Relaxed structures from a DFT study of CH3CH2I adsorbed on Mo(110) precovered with 2.7 CH2CHCH2 per nm²

They can include metastable forms and reference structures, such as a clean host or a free molecule. Learned potentials proposed many of the starting structures, and made any amorphous part.

A slab (C11H20IMo64), relaxed in rev-vdW-DF2 with the first 32 atoms held:
96
Lattice="10.9074 0 0 -3.6358 10.2836 0 0 0 25" pbc="T T F"
Mo 0 0 6
Mo 2.727 0 6
Mo 5.454 0 6
Mo 8.181 0 6
Mo -0.909 2.571 6
Mo 1.818 2.571 6
Mo 4.545 2.571 6
Mo 7.272 2.571 6
Mo -1.818 5.142 6
Mo 0.909 5.142 6
Mo 3.636 5.142 6
Mo 6.363 5.142 6
Mo -2.727 7.713 6
Mo 0 7.713 6
Mo 2.727 7.713 6
Mo 5.454 7.713 6
Mo 0.909 1.285 8.226
Mo 3.636 1.285 8.226
Mo 6.363 1.285 8.226
Mo 9.089 1.285 8.226
Mo 0 3.856 8.226
Mo 2.727 3.856 8.226
Mo 5.454 3.856 8.226
Mo 8.181 3.856 8.226
Mo -0.909 6.427 8.226
Mo 1.818 6.427 8.226
Mo 4.545 6.427 8.226
Mo 7.272 6.427 8.226
Mo -1.818 8.998 8.226
Mo 0.909 8.998 8.226
Mo 3.636 8.998 8.226
Mo 6.363 8.998 8.226
Mo 4.537 2.556 10.446
Mo 9.991 2.552 10.438
Mo 6.377 5.151 10.438
Mo 8.201 0.003 10.467
Mo 1.797 2.574 10.487
Mo 7.257 2.583 10.48
Mo -1.793 5.121 10.48
Mo 3.66 5.128 10.477
Mo 0.915 5.152 10.465
Mo -2.723 7.71 10.47
Mo -0.003 7.719 10.479
Mo 2.72 7.699 10.453
Mo 5.429 7.719 10.481
Mo -3.616 10.271 10.478
Mo -0.879 10.275 10.454
Mo 1.838 10.258 10.488
Mo 9.127 1.233 12.612
Mo 0.938 1.268 12.568
Mo 3.707 1.297 12.626
Mo 6.393 1.296 12.589
Mo 2.742 3.849 12.598
Mo 8.23 3.873 12.632
Mo 1.85 6.358 12.61
Mo 4.521 6.407 12.631
Mo 7.296 6.37 12.588
Mo -0.928 6.457 12.61
Mo 6.394 8.983 12.637
Mo 5.522 3.844 12.746
Mo -1.76 8.983 12.681
Mo 0.92 9.06 12.66
Mo 0.016 3.802 12.77
Mo 3.652 8.934 12.753
C 7.441 0.382 14.422
C 0.127 5.511 14.438
C 3.99 3.257 14.46
C 5.388 5.352 14.549
C 9.461 3.565 14.615
C 2.218 8.725 14.61
H 6.584 1.112 14.659
H 3.046 3.875 14.671
H 8.592 4.293 14.735
H 4.451 5.985 14.722
H -0.741 6.231 14.669
H 1.347 9.45 14.741
H 8.379 0.784 14.863
H 3.871 2.253 14.917
C 5.215 3.941 14.898
C -0.145 4.152 14.919
H 1.054 5.929 14.882
C 3.524 9.306 14.9
H 6.254 5.819 15.046
H 2.034 7.788 15.149
I 7.765 8.73 15.092
H 9.271 2.632 15.16
H 0.336 1.148 15.472
H 5.878 3.468 15.625
H 4.195 8.828 15.619
H 0.513 3.688 15.657
H 2.745 0.528 16.009
C 0.605 0.442 16.273
C 1.998 0.612 16.817
H 10.718 0.364 17.026
H 2.119 1.61 17.276
H -1.4 10.145 17.586

A slab (C11H20IMo64), relaxed in rev-vdW-DF2 with the first 32 atoms held:
96
Lattice="10.9074 0 0 -3.6358 10.2836 0 0 0 25" pbc="T T F"
Mo 0 0 6
Mo 2.727 0 6
Mo 5.454 0 6
Mo 8.181 0 6
Mo -0.909 2.571 6
Mo 1.818 2.571 6
Mo 4.545 2.571 6
Mo 7.272 2.571 6
Mo -1.818 5.142 6
Mo 0.909 5.142 6
Mo 3.636 5.142 6
Mo 6.363 5.142 6
Mo -2.727 7.713 6
Mo 0 7.713 6
Mo 2.727 7.713 6
Mo 5.454 7.713 6
Mo 0.909 1.285 8.226
Mo 3.636 1.285 8.226
Mo 6.363 1.285 8.226
Mo 9.089 1.285 8.226
Mo 0 3.856 8.226
Mo 2.727 3.856 8.226
Mo 5.454 3.856 8.226
Mo 8.181 3.856 8.226
Mo -0.909 6.427 8.226
Mo 1.818 6.427 8.226
Mo 4.545 6.427 8.226
Mo 7.272 6.427 8.226
Mo -1.818 8.998 8.226
Mo 0.909 8.998 8.226
Mo 3.636 8.998 8.226
Mo 6.363 8.998 8.226
Mo 4.549 2.569 10.439
Mo 9.989 2.569 10.439
Mo 3.64 5.126 10.446
Mo 2.732 0.004 10.477
Mo 5.453 0.002 10.481
Mo 1.814 2.56 10.45
Mo 7.274 2.56 10.459
Mo -1.809 5.148 10.49
Mo 0.907 5.133 10.471
Mo 6.362 5.154 10.463
Mo -2.706 7.7 10.462
Mo -0.013 7.736 10.467
Mo 2.725 7.702 10.458
Mo 5.469 7.72 10.459
Mo -3.631 10.278 10.488
Mo 4.531 10.274 10.471
Mo 0.885 1.347 12.599
Mo 3.637 1.314 12.638
Mo 6.314 1.373 12.641
Mo 0.051 3.804 12.649
Mo 8.188 3.818 12.584
Mo 2.752 3.905 12.631
Mo 5.509 3.864 12.62
Mo -0.936 6.42 12.642
Mo 7.249 6.414 12.645
Mo 1.805 6.462 12.566
Mo 6.401 8.94 12.597
Mo 3.643 9.02 12.643
Mo 9.086 1.231 12.732
Mo 4.535 6.42 12.697
Mo 0.957 8.949 12.655
Mo -1.787 9.045 12.764
C 2.155 0.576 14.384
C 3.083 5.575 14.352
C 5.113 9.802 14.378
C 5.564 5.429 14.494
H 3.162 1.09 14.632
C 7.747 1.774 14.554
H 2.962 4.457 14.623
C -0.419 8.647 14.623
H 4.094 9.319 14.636
H 6.721 1.298 14.71
H 5.504 4.307 14.694
H 0.592 9.165 14.731
H 1.348 1.239 14.798
H 2.198 6.125 14.763
C 4.343 6.156 14.833
H 5.913 9.133 14.795
C 8.853 0.892 14.876
C -1.545 9.499 14.911
H 7.756 2.759 15.041
H 6.491 5.817 14.964
I -0.96 4.812 15.082
H -0.399 7.683 15.136
H 9.624 1.174 15.598
H 4.341 6.973 15.56
H -2.316 9.21 15.63
H 1.516 4.368 16.423
H 1.318 6.9 16.644
C 0.648 4.847 16.888
C 0.871 6.242 17.404
H 0.144 4.17 17.588
H -0.066 6.709 17.744
H 1.562 6.236 18.267

A slab (C11H20IMo64), relaxed in rev-vdW-DF2 with the first 32 atoms held:
96
Lattice="10.9074 0 0 -3.6358 10.2836 0 0 0 25" pbc="T T F"
Mo 0 0 6
Mo 2.727 0 6
Mo 5.454 0 6
Mo 8.181 0 6
Mo -0.909 2.571 6
Mo 1.818 2.571 6
Mo 4.545 2.571 6
Mo 7.272 2.571 6
Mo -1.818 5.142 6
Mo 0.909 5.142 6
Mo 3.636 5.142 6
Mo 6.363 5.142 6
Mo -2.727 7.713 6
Mo 0 7.713 6
Mo 2.727 7.713 6
Mo 5.454 7.713 6
Mo 0.909 1.285 8.226
Mo 3.636 1.285 8.226
Mo 6.363 1.285 8.226
Mo 9.089 1.285 8.226
Mo 0 3.856 8.226
Mo 2.727 3.856 8.226
Mo 5.454 3.856 8.226
Mo 8.181 3.856 8.226
Mo -0.909 6.427 8.226
Mo 1.818 6.427 8.226
Mo 4.545 6.427 8.226
Mo 7.272 6.427 8.226
Mo -1.818 8.998 8.226
Mo 0.909 8.998 8.226
Mo 3.636 8.998 8.226
Mo 6.363 8.998 8.226
Mo 10.9 0.005 10.449
Mo 5.484 0.001 10.469
Mo 8.191 0.016 10.454
Mo 1.812 2.58 10.474
Mo 4.539 2.576 10.471
Mo 7.263 2.561 10.469
Mo 9.961 2.588 10.475
Mo -1.794 5.144 10.459
Mo 0.914 5.135 10.48
Mo 3.643 5.15 10.453
Mo 6.387 5.129 10.485
Mo -2.716 7.705 10.457
Mo -0.006 7.698 10.46
Mo 2.697 7.715 10.461
Mo 5.444 7.722 10.479
Mo -0.886 10.275 10.477
Mo 9.093 1.226 12.616
Mo 0.921 1.258 12.574
Mo 6.38 1.323 12.594
Mo 5.385 3.88 12.625
Mo -0.839 6.447 12.613
Mo 1.859 6.445 12.576
Mo 4.6 6.424 12.643
Mo 7.241 6.405 12.641
Mo -1.865 9.009 12.6
Mo 6.41 8.954 12.605
Mo 3.583 1.266 12.652
Mo 0.002 3.842 12.663
Mo 2.768 3.818 12.672
Mo 8.219 3.853 12.74
Mo 3.629 8.988 12.742
Mo 0.911 9.044 12.758
C 6.646 3.167 14.417
C -0.657 8.305 14.416
C 5.167 9.653 14.421
C 4.288 0.149 14.62
C 8.007 5.272 14.6
C 3.778 7.563 14.577
H 3.317 0.725 14.748
H 5.685 3.755 14.669
H -1.628 8.878 14.66
H 6.113 9.04 14.661
H 7.064 5.883 14.759
H 4.707 6.936 14.759
H 8.931 0.388 14.858
H 6.551 2.149 14.856
C 7.858 3.849 14.888
H -0.735 7.286 14.855
C 0.54 9.006 14.9
C 3.942 8.984 14.884
I 1.347 4.314 15.074
H 8.857 5.724 15.125
H 2.906 7.105 15.065
H 5.113 0.636 15.152
H 0.545 1.189 15.216
H 8.523 3.36 15.604
H 1.194 8.528 15.634
H 3.289 9.476 15.61
C 0.542 1.462 16.294
H 2.606 2.211 16.424
H -0.478 1.793 16.547
C 1.565 2.509 16.599
H 0.745 0.525 16.844
H 1.446 3.028 17.557
